Relaxed crystal structures

AuInTe2 (I-42m), relaxed in r2SCAN+rVV10:
{"group": "I-42m", "cell": {"a": 6.231, "c": 13.747}, "sites": [["Au", "4e", 0, 0, 0.1033], ["In", "4d", 0, 0.5, 0.25], ["Te", "8i", 0.2084, 0.2084, 0.3784]]}

KPtIn3 (Pnma), relaxed in r2SCAN+rVV10:
{"group": "Pnma", "cell": {"a": 8.847, "b": 4.529, "c": 12.528}, "sites": [["K", "4c", 0.169, 0.25, 0.0026], ["Pt", "4c", 0.104, 0.25, 0.3611], ["In", "4c", 0.063, 0.25, 0.5785], ["In", "4c", 0.352, 0.25, 0.7246], ["In", "4c", 0.3859, 0.25, 0.2848]]}

KPtIn3 (I4mm), relaxed in r2SCAN+rVV10:
{"group": "I4mm", "cell": {"a": 4.896, "c": 11.088}, "sites": [["K", "2a", 0, 0, 0], ["Pt", "2a", 0, 0, 0.6441], ["In", "2a", 0, 0, 0.4087], ["In", "4b", 0, 0.5, 0.2403]]}
